Relaxed structures from a DFT study of B substituting for Si at the coincidence interface of B20 CoSi(001) with O-terminated α-quartz SiO2(0001)

They can include metastable forms and reference structures, such as a clean host or a free molecule. Learned potentials proposed many of the starting structures, and made any amorphous part.

A periodic cell (BCo64Si63), relaxed in r2SCAN:
128
Lattice="0 8.7648 8.7648 8.7648 0 8.7648 8.7648 8.7648 0" pbc="T T T"
Co 0.643 0.643 0.644
Co 5.018 5.018 0.638
Co 3.746 2.864 1.624
Co 8.128 7.211 1.556
Co 5.927 3.75 2.831
Co 5.934 8.124 2.828
Co 10.326 8.137 2.834
Co 1.623 3.746 2.865
Si 5.039 5.862 2.877
Si 9.472 10.286 2.885
Co 2.863 1.623 3.747
B 3.652 3.652 3.654
Co 7.197 5.931 3.745
Si 8.078 8.079 3.698
Co 7.216 10.321 3.746
Co 2.829 5.928 3.751
Co 5.018 0.637 5.02
Si 5.861 2.876 5.041
Co 0.636 5.019 5.019
Co 4.95 4.95 4.951
Co 9.399 5.02 5.019
Co 5.017 9.4 5.021
Co 9.407 9.408 5.016
Si 5.871 7.24 5.059
Si 10.268 7.26 5.068
Si 10.297 11.659 5.069
Co 3.75 2.83 5.929
Co 8.124 2.827 5.935
Si 2.876 5.04 5.862
Si 7.24 5.058 5.872
Co 3.744 7.198 5.932
Co 8.119 7.202 5.932
Co 12.508 7.213 5.936
Si 7.259 9.447 5.886
Si 11.64 9.462 5.879
Co 8.133 11.592 5.935
Co 5.931 3.744 7.199
Co 10.32 3.745 7.217
Si 5.057 5.871 7.241
Co 1.555 8.128 7.212
Co 5.931 8.119 7.203
Co 10.317 8.128 7.207
Co 14.701 8.129 7.212
Co 5.935 12.508 7.213
Co 10.314 12.512 7.216
Si 9.447 5.885 7.26
Si 5.067 10.268 7.261
Si 9.449 10.271 7.258
Si 13.829 10.273 7.255
Si 9.452 14.653 7.26
Co 7.211 1.556 8.129
Si 8.078 3.697 8.079
Co 2.826 5.934 8.125
Co 7.202 5.931 8.12
Co 11.592 5.934 8.134
Si 3.697 8.078 8.08
Si 8.075 8.075 8.076
Si 12.46 8.081 8.078
Co 2.833 10.326 8.138
Co 7.206 10.318 8.129
Co 11.591 10.318 8.127
Si 8.077 12.46 8.082
Si 12.46 12.461 8.072
Co 7.21 14.702 8.13
Co 5.019 5.018 9.401
Co 9.407 5.015 9.409
Si 5.885 7.259 9.448
Co 5.014 9.408 9.409
Co 9.399 9.4 9.4
Co 13.786 9.405 9.402
Co 9.4 13.786 9.405
Si 10.286 2.884 9.473
Si 10.271 7.257 9.451
Si 14.653 7.259 9.453
Si 5.878 11.641 9.463
Si 10.269 11.642 9.451
Si 14.654 11.643 9.45
Si 10.274 16.029 9.454
Co 8.137 2.833 10.327
Si 7.26 5.067 10.269
Si 11.659 5.069 10.298
Co 3.745 7.216 10.322
Co 8.128 7.206 10.318
Co 12.511 7.215 10.315
Si 7.257 9.45 10.272
Si 2.884 9.472 10.287
Si 11.641 9.451 10.27
Si 16.028 9.453 10.275
Co 8.126 11.591 10.319
Co 12.51 11.594 10.319
Si 7.254 13.83 10.274
Si 11.641 13.834 10.27
Si 9.462 5.878 11.642
Co 5.934 8.133 11.593
Co 10.318 8.127 11.592
Si 9.45 10.27 11.643
Si 13.834 10.269 11.643
Co 10.318 12.511 11.595
Co 14.703 12.509 11.595
Si 9.449 14.654 11.643
Si 13.833 14.654 11.641
Si 5.068 10.297 11.66
Co 7.212 5.935 12.509
Si 8.08 8.077 12.461
Si 12.46 8.071 12.461
Co 7.215 10.315 12.513
Co 11.594 10.318 12.511
Si 8.07 12.46 12.461
Si 12.461 12.462 12.463
Si 16.856 12.461 12.462
Co 11.594 14.703 12.51
Si 12.461 16.856 12.462
Si 10.273 7.254 13.831
Co 9.404 9.401 13.787
Si 10.268 11.642 13.835
Si 14.654 11.64 13.835
Co 13.784 13.785 13.786
Si 14.653 16.024 13.833
Co 8.128 7.211 14.703
Si 11.642 9.449 14.655
Si 7.259 9.452 14.654
Co 12.509 11.594 14.704
Si 11.64 13.834 14.655
Si 16.023 13.832 14.655
Si 9.453 10.274 16.03
Si 13.831 14.654 16.025
Si 16.846 16.846 16.847
Si 12.461 12.461 16.857

A periodic cell (BCo81O84Si115), relaxed in r2SCAN with the first 53 atoms held:
281
Lattice="8.7644 0 0 -4.3822 17.5288 0 0.4487 0.4788 22.386" pbc="T T T"
Si 4.961 2.106 0.055
Si 5.24 7.024 0.192
Co 1.742 8.999 0.379
Si 0.798 11.449 0.407
Si 0.875 2.585 0.453
Si -3.545 15.672 0.505
Si 0.904 15.664 0.513
Co 1.72 0.313 0.612
Co 6.08 4.742 0.554
Co 1.71 4.808 0.555
Si 0.775 6.864 0.585
Co 6.117 9.206 0.722
Co 1.696 13.531 0.729
Co 6.09 0.322 0.773
Co -2.66 13.545 0.801
Si -0.496 4.602 1.247
Si 8.269 0.207 1.279
Si -0.508 8.976 1.32
Si 3.877 13.313 1.329
Si 3.868 0.141 1.441
Co 3.057 2.437 1.383
Si 3.843 4.599 1.356
Co -1.408 6.84 1.446
Co 3.075 6.915 1.446
Si 3.875 9.056 1.356
Co -1.292 11.284 1.366
Si -0.504 13.457 1.439
Co 7.423 2.461 1.516
Co 2.893 11.208 1.535
Co -1.381 15.606 1.588
Co 3.031 15.618 1.562
Si 5.923 9.866 20.24
Si 1.779 1.91 20.289
Si 1.935 6.838 20.293
Si 1.665 12.05 20.29
Si -2.712 14.77 20.303
Si 1.408 17.558 20.334
Si 5.902 5.007 20.362
O 5.599 11.293 20.96
O 2.257 5.487 21.055
O 2.32 0.68 21.152
O 5.605 1.396 21.216
O 0.958 2.953 21.24
O -2.026 13.551 21.185
O 5.63 6.295 21.336
O 5.339 15.816 21.296
O 1.158 16.252 21.252
O 1.503 8 21.426
O 6.083 8.739 21.401
O 1.635 10.843 21.438
O 1.351 13.187 21.415
O 6.093 3.86 21.544
Si -2.283 12.115 22.076
Co 0.836 1.566 2.686
Co 5.189 1.589 2.736
Si 1.707 3.799 2.689
Si 6.034 3.792 2.653
Co 0.838 5.944 2.709
Co 5.183 5.954 2.685
Si 1.689 8.201 2.692
Si 6.04 8.174 2.729
Co 0.756 10.288 2.695
Co 5.197 10.34 2.79
Si -2.734 12.514 2.776
Si 1.663 12.569 2.798
Co 0.803 14.724 2.849
Co 5.153 14.711 2.786
Si -2.723 16.943 2.785
Si 1.684 16.938 2.817
Si -1.331 5.951 3.525
Si 3.065 5.977 3.541
Si -1.353 10.359 3.544
Si 3.052 1.584 3.559
Si 7.438 1.587 3.569
Co -0.407 3.726 3.594
Co 3.932 3.713 3.603
Co -0.443 8.098 3.618
Co 3.94 8.119 3.637
Si 3.044 10.358 3.586
Si 3.041 14.734 3.639
Co -0.458 12.487 3.68
Co 3.915 12.485 3.691
Si -1.349 14.738 3.655
Co -0.456 16.864 3.71
Co 3.946 16.883 3.682
Co 1.741 0.272 4.941
Co 6.123 0.257 4.949
Si 0.874 2.402 4.945
Si 5.253 2.396 4.94
Co 1.757 4.635 4.872
Co 6.127 4.626 4.856
Si 0.882 6.78 4.924
Si 5.255 6.765 4.918
Co 1.735 9.034 4.886
Co 6.104 9.024 4.897
Co -2.666 13.418 4.939
Si 0.859 11.17 4.964
Si 5.242 11.171 4.99
Co 1.728 13.411 4.983
Si -3.525 15.562 5.031
Si 0.852 15.559 5.057
Si -0.499 4.596 5.724
Si 3.889 4.577 5.735
Si -0.527 8.981 5.74
Si 8.237 0.217 5.818
Co 3.014 2.425 5.833
Co 7.394 2.46 5.797
Co -1.375 6.818 5.763
Co 3.019 6.828 5.797
Si 3.868 8.977 5.771
Co -1.378 11.222 5.843
Si -0.531 13.383 5.827
Si 3.875 13.369 5.831
Si 3.853 0.187 5.853
Co 2.971 11.231 5.854
Co 2.998 15.607 5.886
Co -1.388 15.584 5.951
Co 5.189 1.518 7.065
Co 0.768 1.55 7.091
Si 1.697 3.741 7.115
Co 0.839 5.905 7.06
Co 5.208 5.904 7.058
Si 1.704 8.129 7.134
Si 6.066 8.145 7.095
Co 0.82 10.243 7.059
Co 5.165 10.284 7.108
Si 6.092 3.726 7.168
Si -2.709 12.558 7.161
Co 0.779 14.683 7.18
Co 5.209 14.726 7.193
Si -2.723 16.954 7.184
Si 1.657 16.953 7.295
Si 1.649 12.487 7.364
B -1.285 14.581 7.774
Co 3.948 3.738 7.916
Co -0.413 3.773 7.95
Si 3.058 5.948 7.926
Si -1.29 5.992 7.916
Co -0.438 8.09 7.93
Si 2.999 10.299 7.937
Si 2.971 14.663 7.937
Si 7.388 1.543 7.978
Co 3.911 8.072 8.043
Si -1.225 10.439 8.038
Co 3.927 12.478 8.001
Co -0.56 12.63 7.997
Si 3.154 1.594 8.069
Co 3.881 16.925 8.061
Co -0.484 16.811 8.201
Co 1.688 0.358 9.209
Co 6.186 4.716 9.197
Co 6.161 9.051 9.163
Co 1.724 4.649 9.252
Si 5.321 6.796 9.32
Co -2.69 13.342 9.269
Si 0.848 6.806 9.415
Co 1.781 8.922 9.382
Co 0.718 11.127 9.424
Si 5.265 11.115 9.429
Si -2.485 15.63 9.387
Co 1.741 15.953 9.396
Si 0.792 2.434 9.502
Co 5.483 0.82 9.57
Co 1.959 13.361 9.578
Co -0.405 14.605 9.556
Co 4.117 15.053 9.732
Co 7.22 2.656 9.857
Si 4.053 4.673 9.917
Si -0.48 9.123 9.981
Co 2.977 11.094 9.98
Co 3.077 2.517 10.099
Co -1.302 6.995 10.12
Si 4.038 9.038 10.142
Si -0.481 4.73 10.156
Co 3 6.681 10.216
Si 3.201 17.531 10.187
Si -0.854 12.504 10.344
Si 4.127 12.973 10.527
Si -0.853 17.701 10.457
Si 1.656 14.757 11.257
Si 5.686 2.102 11.365
Si 1.918 5.101 11.405
Si 1.594 10.025 11.388
O 4.045 8.074 11.57
O 3.833 17.674 11.719
O 0.225 4.95 11.878
O -1.212 12.15 11.927
O 4.259 2.711 11.989
O 7.143 6.799 11.975
O 0.18 14.947 11.988
O -1.127 17.146 12.003
O 0.127 9.942 12.186
O 4.348 12.822 12.159
O 2.588 14.744 12.606
O 6.528 1.864 12.766
O 2.54 4.497 12.78
O 2.488 9.739 12.75
Si -0.684 5.967 12.924
Si -0.572 11.154 13.032
Si -0.474 16.044 13.003
Si 7.875 0.988 13.071
Si 3.6 8.613 13.063
Si 3.648 3.449 13.319
Si 3.666 13.752 13.291
O 0.347 1.923 13.558
O 0.445 6.823 13.691
O 4.83 9.284 13.822
O 0.503 11.998 13.884
O 0.61 16.815 13.907
O 7.341 4.974 13.957
O 2.989 7.413 13.953
O -1.604 10.421 14.003
O 4.775 14.672 13.975
O -1.472 15.245 13.981
O 4.784 4.254 14.096
O 2.908 2.336 14.205
O 3.129 17.519 14.286
O 2.973 12.804 14.39
Si 1.42 2.031 14.78
Si 1.623 7.065 14.763
Si 6.024 9.651 14.83
Si 6.133 4.552 14.936
Si -2.67 14.645 14.881
Si 1.616 12.231 15.033
Si 1.754 17.081 15.014
O -2.388 13.144 15.438
O 1.462 0.611 15.519
O 6.562 8.29 15.524
O 1.856 5.739 15.636
O 6.545 3.212 15.725
O 1.212 8.299 15.714
O 1.979 10.832 15.737
O 1.063 3.22 15.814
O 2.071 15.718 15.809
O 5.637 0.731 16.008
O 5.829 5.766 15.954
O 5.526 10.671 15.977
O 1.055 13.294 16.121
O -2.945 15.564 16.165
Si 6.114 7.199 16.64
Si 1.488 9.591 16.634
Si 5.89 12.118 16.604
Si 1.439 4.551 16.652
Si -3.006 17.071 16.718
Si 6.014 2.105 16.784
Si 1.479 14.667 16.88
O 4.74 7.689 17.337
O 4.535 12.625 17.319
O 0.111 10 17.369
O 4.716 2.686 17.536
O 0.113 4.95 17.484
O 4.366 17.219 17.528
O 2.707 4.361 17.63
O 0.169 15.314 17.554
O -1.693 17.269 17.632
O 7.293 7.048 17.738
O 2.641 9.274 17.709
O -1.673 11.948 17.686
O 7.208 1.837 17.828
O 2.624 14.345 17.977
Si 3.825 8.454 18.422
Si -0.632 10.957 18.431
Si 3.79 3.566 18.527
Si -0.53 5.994 18.538
Si 3.783 13.369 18.538
Si -0.665 16.357 18.475
Si 8.174 0.782 18.584
O 0.702 1.547 19.131
O 0.351 17.43 19.125
O 4.731 9.517 19.235
O 0.458 11.842 19.239
O 4.744 4.626 19.326
O 0.653 6.785 19.284
O 4.902 14.188 19.342
O 3.202 7.394 19.451
O -1.437 10.002 19.46
O 3.048 12.272 19.498
O -1.505 15.439 19.494
O 3.048 2.629 19.578
O 7.298 5.19 19.59
O 2.914 17.577 19.728

A periodic cell (BCo81O84Si115), relaxed in r2SCAN with the first 53 atoms held:
281
Lattice="8.7644 0 0 -4.3822 17.5288 0 0.4487 0.4788 22.386" pbc="T T T"
Si 4.961 2.106 0.055
Si 5.24 7.024 0.192
Co 1.742 8.999 0.379
Si 0.798 11.449 0.407
Si 0.875 2.585 0.453
Si -3.545 15.672 0.505
Si 0.904 15.664 0.513
Co 1.72 0.313 0.612
Co 6.08 4.742 0.554
Co 1.71 4.808 0.555
Si 0.775 6.864 0.585
Co 6.117 9.206 0.722
Co 1.696 13.531 0.729
Co 6.09 0.322 0.773
Co -2.66 13.545 0.801
Si -0.496 4.602 1.247
Si 8.269 0.207 1.279
Si -0.508 8.976 1.32
Si 3.877 13.313 1.329
Si 3.868 0.141 1.441
Co 3.057 2.437 1.383
Si 3.843 4.599 1.356
Co -1.408 6.84 1.446
Co 3.075 6.915 1.446
Si 3.875 9.056 1.356
Co -1.292 11.284 1.366
Si -0.504 13.457 1.439
Co 7.423 2.461 1.516
Co 2.893 11.208 1.535
Co -1.381 15.606 1.588
Co 3.031 15.618 1.562
Si 5.923 9.866 20.24
Si 1.779 1.91 20.289
Si 1.935 6.838 20.293
Si 1.665 12.05 20.29
Si -2.712 14.77 20.303
Si 1.408 17.558 20.334
Si 5.902 5.007 20.362
O 5.599 11.293 20.96
O 2.257 5.487 21.055
O 2.32 0.68 21.152
O 5.605 1.396 21.216
O 0.958 2.953 21.24
O -2.026 13.551 21.185
O 5.63 6.295 21.336
O 5.339 15.816 21.296
O 1.158 16.252 21.252
O 1.503 8 21.426
O 6.083 8.739 21.401
O 1.635 10.843 21.438
O 1.351 13.187 21.415
O 6.093 3.86 21.544
Si -2.283 12.115 22.076
Co 0.835 1.565 2.69
Co 5.19 1.588 2.74
Si 1.705 3.796 2.694
Si 6.034 3.791 2.655
Co 0.838 5.94 2.712
Co 5.183 5.951 2.687
Si 1.688 8.195 2.696
Si 6.04 8.171 2.731
Co 0.756 10.282 2.698
Co 5.198 10.336 2.794
Si -2.734 12.511 2.779
Si 1.66 12.563 2.795
Co 0.805 14.723 2.842
Co 5.152 14.709 2.785
Si -2.724 16.944 2.788
Si 1.688 16.941 2.815
Si -1.329 5.944 3.527
Si 3.063 5.971 3.545
Si -1.354 10.35 3.548
Si 3.05 1.586 3.562
Si 7.442 1.59 3.576
Co -0.406 3.719 3.602
Co 3.933 3.711 3.607
Co -0.442 8.089 3.623
Co 3.939 8.112 3.639
Si 3.043 10.35 3.588
Si -1.351 14.732 3.646
Si 3.04 14.731 3.637
Co -0.459 12.476 3.675
Co 3.913 12.476 3.691
Co -0.45 16.875 3.702
Co 3.942 16.886 3.684
Co 1.736 0.276 4.944
Co 6.134 0.264 4.95
Si 5.26 2.395 4.946
Co 1.753 4.624 4.883
Co 6.133 4.62 4.86
Si 0.879 6.765 4.935
Si 5.258 6.759 4.919
Co 1.735 9.021 4.893
Co 6.106 9.015 4.903
Co -2.66 13.406 4.949
Si 0.868 2.394 4.966
Si 0.856 11.155 4.969
Si 5.244 11.164 4.997
Co 1.731 13.395 4.973
Si -3.539 15.56 5.017
Si 0.866 15.563 5.034
Si -0.496 4.574 5.746
Si 3.885 4.572 5.74
Si -0.528 8.965 5.749
Si 3.861 0.21 5.845
Si 8.237 0.212 5.845
Co 3.014 2.42 5.842
Co 7.4 2.45 5.83
Co -1.371 6.799 5.776
Co 3.017 6.818 5.802
Si 3.871 8.964 5.775
Si 3.863 13.35 5.828
Si -0.51 13.362 5.811
Co -1.38 11.212 5.854
Co 2.969 11.213 5.859
Co -1.394 15.633 5.861
Co 2.993 15.614 5.882
Co 5.216 5.899 7.05
Co 0.754 1.534 7.123
Co 5.21 1.52 7.077
Si 1.686 3.717 7.135
Co 0.835 5.878 7.077
Si 1.704 8.106 7.145
Si 6.07 8.129 7.102
Co 0.817 10.223 7.071
Co 5.167 10.271 7.12
Co 0.82 14.685 7.134
Si 6.086 3.727 7.153
Si -2.728 12.53 7.199
Co 5.149 14.707 7.155
Si -2.722 16.929 7.223
Si 1.688 16.971 7.306
Si 1.646 12.478 7.353
Co 3.954 3.723 7.912
Si 3.071 5.928 7.93
Si -1.287 5.961 7.935
Co -0.436 8.062 7.942
Si 2.997 10.274 7.939
Si -1.367 14.668 7.867
Si 2.947 14.657 7.949
Co -0.425 3.704 8.023
Si -1.236 10.405 8.04
Co 3.902 12.467 8.018
Co -0.539 12.574 8.031
Si 3.177 1.587 8.075
Si 7.373 1.572 8.103
Co 3.92 8.05 8.05
Co 3.888 16.901 8.115
Co -0.441 16.852 8.172
Co 1.713 0.372 9.227
Co 6.204 4.668 9.189
Co 6.157 9.029 9.176
Co 1.756 4.628 9.259
Si 5.339 6.754 9.326
Co -2.742 13.366 9.334
Si 0.86 6.771 9.427
Co 1.779 8.893 9.392
Co 0.692 11.088 9.444
Co 1.669 15.976 9.405
Si 5.247 11.105 9.45
Si 0.871 2.449 9.587
Co 1.891 13.323 9.597
Co 5.469 0.946 9.663
Si -2.686 15.693 9.705
Co 3.953 15 9.82
Si 4.089 4.641 9.926
Co -0.498 14.796 9.883
Si -0.484 9.092 9.99
Co 2.939 11.066 9.982
Co 3.16 2.493 10.109
Co 7.363 2.57 10.127
Co -1.288 6.957 10.142
Si 4.034 9.017 10.142
Si -0.458 4.678 10.183
Co 3.023 6.657 10.219
Si 3.136 17.491 10.2
Si -0.826 12.571 10.372
Si -0.83 17.606 10.458
Si 4.065 12.921 10.572
Si 1.679 14.752 11.264
B 5.607 1.944 11.413
Si 1.978 5.052 11.409
Si 1.6 9.992 11.412
O 4.06 8.054 11.569
O 3.836 17.593 11.71
O 0.302 4.938 11.92
O -1.19 12.163 11.944
O 4.421 2.508 11.962
O 7.177 6.761 11.996
O 0.171 14.984 11.971
O -1.16 17.163 12.039
O 0.139 9.947 12.213
O 4.316 12.794 12.201
O 6.751 2.116 12.253
O 2.663 4.356 12.708
O 2.544 14.721 12.657
O 2.494 9.696 12.772
Si 7.893 1.1 12.919
Si -0.62 5.959 12.941
Si -0.549 11.168 13.049
Si -0.504 16.052 13.017
Si 3.635 8.595 13.066
Si 3.774 3.309 13.249
Si 3.658 13.751 13.32
O 0.395 1.955 13.467
O 0.5 6.851 13.68
O 4.873 9.291 13.789
O 0.538 12.018 13.884
O 0.553 16.83 13.939
O 4.883 4.15 14.032
O 7.423 4.978 14.001
O 3.052 7.396 13.978
O -1.572 10.446 14.04
O 4.769 14.697 13.97
O -1.475 15.208 13.976
O 2.972 2.243 14.152
O 2.951 17.798 14.179
O 3.007 12.813 14.45
Si 1.459 2.024 14.711
Si 1.662 7.09 14.767
Si 6.043 9.653 14.828
Si 6.176 4.538 14.922
Si -2.68 14.64 14.883
Si 1.709 17.174 15
Si 1.619 12.278 15.055
O -2.41 13.138 15.437
O 1.419 0.611 15.474
O 6.565 8.284 15.52
O 1.133 3.235 15.734
O 6.588 3.217 15.745
O 1.857 5.774 15.66
O 1.249 8.35 15.68
O 1.955 10.903 15.812
O 2.13 15.825 15.785
O 5.796 5.762 15.906
O 5.577 0.772 16.038
O 5.515 10.659 15.976
O 1.048 13.401 16.073
O -2.938 15.573 16.16
Si 1.451 4.547 16.63
Si 6.112 7.178 16.62
Si 1.497 9.611 16.648
Si 5.885 12.104 16.604
Si -3.009 17.088 16.697
Si 6.016 2.132 16.805
Si 1.516 14.753 16.843
O 4.753 7.672 17.342
O 4.541 12.615 17.329
O 0.111 9.965 17.395
O 4.729 2.733 17.548
O 0.116 4.902 17.471
O 0.207 15.39 17.53
O 4.367 17.232 17.512
O 2.701 4.365 17.629
O -1.696 17.297 17.609
O 7.304 7.002 17.7
O 2.658 9.273 17.704
O -1.663 11.931 17.67
O 7.204 1.837 17.846
O 2.656 14.381 17.93
Si 3.835 8.446 18.419
Si -0.63 10.946 18.434
Si 3.782 3.586 18.537
Si -0.521 5.96 18.521
Si 3.783 13.385 18.526
Si -0.671 16.385 18.464
Si 8.174 0.777 18.585
O 0.702 1.54 19.136
O 0.328 17.455 19.143
O 4.737 9.514 19.23
O 0.458 11.837 19.239
O 4.726 4.649 19.342
O 0.658 6.759 19.271
O 4.898 14.193 19.345
O 3.201 7.397 19.452
O -1.435 10 19.468
O 3.033 12.297 19.483
O -1.517 15.44 19.463
O 3.044 2.634 19.576
O 7.294 5.176 19.579
O 2.91 17.561 19.719

A periodic cell (BCo81O84Si115), relaxed in r2SCAN with the first 53 atoms held:
281
Lattice="8.7644 0 0 -4.3822 17.5288 0 0.4487 0.4788 22.386" pbc="T T T"
Si 4.961 2.106 0.055
Si 5.24 7.024 0.192
Co 1.742 8.999 0.379
Si 0.798 11.449 0.407
Si 0.875 2.585 0.453
Si -3.545 15.672 0.505
Si 0.904 15.664 0.513
Co 1.72 0.313 0.612
Co 6.08 4.742 0.554
Co 1.71 4.808 0.555
Si 0.775 6.864 0.585
Co 6.117 9.206 0.722
Co 1.696 13.531 0.729
Co 6.09 0.322 0.773
Co -2.66 13.545 0.801
Si -0.496 4.602 1.247
Si 8.269 0.207 1.279
Si -0.508 8.976 1.32
Si 3.877 13.313 1.329
Si 3.868 0.141 1.441
Co 3.057 2.437 1.383
Si 3.843 4.599 1.356
Co -1.408 6.84 1.446
Co 3.075 6.915 1.446
Si 3.875 9.056 1.356
Co -1.292 11.284 1.366
Si -0.504 13.457 1.439
Co 7.423 2.461 1.516
Co 2.893 11.208 1.535
Co -1.381 15.606 1.588
Co 3.031 15.618 1.562
Si 5.923 9.866 20.24
Si 1.779 1.91 20.289
Si 1.935 6.838 20.293
Si 1.665 12.05 20.29
Si -2.712 14.77 20.303
Si 1.408 17.558 20.334
Si 5.902 5.007 20.362
O 5.599 11.293 20.96
O 2.257 5.487 21.055
O 2.32 0.68 21.152
O 5.605 1.396 21.216
O 0.958 2.953 21.24
O -2.026 13.551 21.185
O 5.63 6.295 21.336
O 5.339 15.816 21.296
O 1.158 16.252 21.252
O 1.503 8 21.426
O 6.083 8.739 21.401
O 1.635 10.843 21.438
O 1.351 13.187 21.415
O 6.093 3.86 21.544
Si -2.283 12.115 22.076
Co 0.838 1.569 2.688
Co 5.191 1.591 2.739
Si 1.709 3.799 2.695
Si 6.037 3.794 2.657
Co 0.84 5.941 2.712
Co 5.184 5.951 2.688
Si 1.69 8.197 2.696
Si 6.042 8.171 2.73
Co 0.759 10.284 2.694
Co 5.201 10.338 2.791
Si -2.731 12.513 2.777
Si 1.663 12.565 2.793
Co 0.807 14.726 2.84
Co 5.155 14.711 2.782
Si -2.72 16.947 2.784
Si 1.689 16.943 2.813
Si -1.327 5.949 3.528
Si 3.066 5.975 3.546
Si -1.349 10.354 3.544
Si 3.053 1.592 3.562
Si 7.446 1.593 3.571
Co -0.402 3.727 3.602
Co 3.934 3.715 3.609
Co -0.438 8.092 3.622
Co 3.943 8.114 3.639
Si 3.047 10.353 3.585
Si -1.347 14.735 3.643
Si 3.043 14.732 3.633
Co -0.455 12.479 3.673
Co 3.916 12.479 3.687
Co -0.448 16.878 3.7
Co 3.946 16.887 3.675
Co 1.742 0.281 4.937
Co 6.138 0.267 4.944
Si 5.262 2.404 4.944
Co 1.763 4.634 4.886
Co 6.139 4.625 4.863
Si 0.884 6.772 4.938
Si 5.258 6.761 4.925
Co 1.739 9.028 4.889
Co 6.116 9.02 4.895
Co -2.653 13.41 4.943
Si 0.881 2.41 4.963
Si 0.861 11.16 4.966
Si 5.252 11.171 4.988
Co 1.735 13.401 4.97
Si -3.532 15.562 5.008
Si 0.87 15.565 5.03
Si -0.487 4.592 5.744
Si 3.896 4.577 5.748
Si -0.518 8.974 5.748
Si 3.861 0.219 5.837
Si 8.254 0.212 5.822
Co 3.016 2.44 5.849
Co 7.406 2.459 5.809
Co -1.367 6.812 5.772
Co 3.019 6.818 5.806
Si 3.88 8.974 5.766
Co -1.372 11.221 5.849
Si -0.504 13.369 5.807
Si 3.869 13.354 5.822
Co 2.975 11.223 5.853
Co -1.387 15.639 5.858
Co 3 15.616 5.875
Co 0.782 1.538 7.106
Co 5.213 1.518 7.067
Co 0.862 5.888 7.086
Co 5.216 5.895 7.063
Si 1.716 8.122 7.145
Si 6.082 8.143 7.094
Co 0.825 10.236 7.071
Co 5.187 10.292 7.107
Co 0.828 14.689 7.135
Co 5.156 14.708 7.144
Si 6.105 3.723 7.181
Si 1.726 3.751 7.196
Si -2.719 12.539 7.194
Si -2.717 16.925 7.217
Si 1.678 16.951 7.287
Si 1.655 12.485 7.352
Co 3.962 3.737 7.938
Si 3.055 5.937 7.948
Si -1.282 5.979 7.926
Co -0.418 8.069 7.944
Si 3.013 10.288 7.934
Si -1.365 14.675 7.862
Si 2.965 14.663 7.949
Si 7.405 1.522 7.974
Co -0.392 3.766 7.981
Co 3.944 8.121 7.987
Si -1.225 10.422 8.036
Co 3.914 12.476 8.013
Co -0.533 12.592 8.031
Si 3.162 1.581 8.057
Co 3.895 16.898 8.098
Co -0.453 16.852 8.176
Co 1.682 0.356 9.228
Co 6.178 4.707 9.206
Co 6.167 9.052 9.161
Si 5.328 6.807 9.317
Co -2.743 13.373 9.331
Co 1.772 8.922 9.397
Co 0.694 11.114 9.447
Si 5.24 11.105 9.443
Co 1.702 15.977 9.4
Si 0.785 2.417 9.528
Co 1.718 4.613 9.497
Si 0.892 6.773 9.45
Co 5.434 0.827 9.585
Co 1.911 13.338 9.587
Si -2.655 15.689 9.723
Co 7.184 2.633 9.836
Co 3.974 15.019 9.827
Si 4.018 4.72 9.925
Co -0.478 14.76 9.875
Co 3.116 6.774 10.024
Si -0.484 9.109 9.991
Co 2.938 11.082 9.971
Co 3.098 2.446 10.075
Co -1.285 6.974 10.13
Si -0.507 4.721 10.158
Si 4.034 9.011 10.167
Si 3.162 17.558 10.194
Si -0.843 12.561 10.376
Si -0.877 17.659 10.492
Si 4.071 12.934 10.567
Si 1.689 14.761 11.259
Si 5.66 2.13 11.36
Si 1.569 10.017 11.402
B 1.565 4.621 11.497
O 4.149 8.188 11.655
O 3.777 17.684 11.737
O 4.237 2.797 11.936
O 0.165 4.8 11.891
O -1.216 12.161 11.946
O 7.182 6.749 11.966
O 0.172 14.992 11.952
O -1.132 17.189 12.077
O 0.097 9.934 12.194
O 4.288 12.766 12.198
O 2.393 4.509 12.575
O 2.543 14.712 12.656
O 6.458 1.863 12.78
O 2.454 9.765 12.772
Si -0.693 5.891 12.935
Si -0.599 11.146 13.045
Si -0.482 16.047 13.027
Si 7.815 1 13.085
Si 3.584 8.664 13.11
Si 3.542 3.545 13.214
Si 3.637 13.721 13.324
O 0.279 1.948 13.569
O 0.422 6.734 13.723
O 7.253 4.931 13.934
O 2.951 7.42 13.927
O 0.475 11.977 13.915
O 0.608 16.773 13.95
O 4.639 4.388 14.022
O 4.732 9.344 13.977
O -1.654 10.414 13.99
O 4.766 14.641 13.974
O -1.478 15.207 13.967
O 2.832 2.427 14.117
O 3.105 17.529 14.309
O 2.952 12.791 14.441
Si 1.388 2.054 14.757
Si 1.615 7.036 14.762
Si 6.007 4.563 14.889
Si 6.013 9.658 14.882
Si -2.679 14.636 14.881
Si 1.752 17.051 15.05
Si 1.591 12.207 15.062
O 1.506 0.627 15.477
O 6.561 8.274 15.522
O -2.387 13.148 15.464
O 6.368 3.188 15.642
O 1.892 5.713 15.632
O 1.19 8.262 15.725
O 1.962 10.8 15.744
O 1.039 3.212 15.829
O 2.091 15.681 15.823
O 5.779 5.763 15.944
O 5.619 0.68 16.059
O 5.592 10.665 16.067
O -2.954 15.587 16.141
O 1.033 13.267 16.156
Si 6.093 7.188 16.636
Si 1.463 9.562 16.64
Si 5.906 12.136 16.647
Si 1.44 4.544 16.657
Si -3.001 17.097 16.689
Si 5.973 2.095 16.771
Si 1.469 14.647 16.898
O 4.726 7.699 17.329
O 4.533 12.635 17.331
O 0.082 9.996 17.36
O 0.114 4.962 17.477
O 0.162 15.323 17.546
O 4.364 17.271 17.48
O 4.695 2.654 17.568
O 2.699 4.346 17.642
O -1.7 17.277 17.623
O 7.268 7.028 17.736
O 2.611 9.258 17.726
O -1.661 11.996 17.735
O 7.223 1.892 17.772
O 2.604 14.333 18.006
Si 3.817 8.455 18.425
Si -0.633 10.961 18.436
Si 8.167 0.823 18.549
Si 3.786 3.563 18.542
Si -0.534 5.994 18.538
Si -0.674 16.363 18.47
Si 3.778 13.367 18.553
O 0.701 1.563 19.124
O 0.336 17.43 19.136
O 4.727 9.517 19.236
O 0.472 11.832 19.234
O 4.748 4.63 19.321
O 0.65 6.789 19.282
O 4.894 14.194 19.35
O 3.207 7.388 19.456
O -1.437 10.002 19.462
O 3.057 12.262 19.513
O -1.513 15.438 19.485
O 3.053 2.637 19.606
O 7.303 5.186 19.596
O 2.896 17.609 19.682
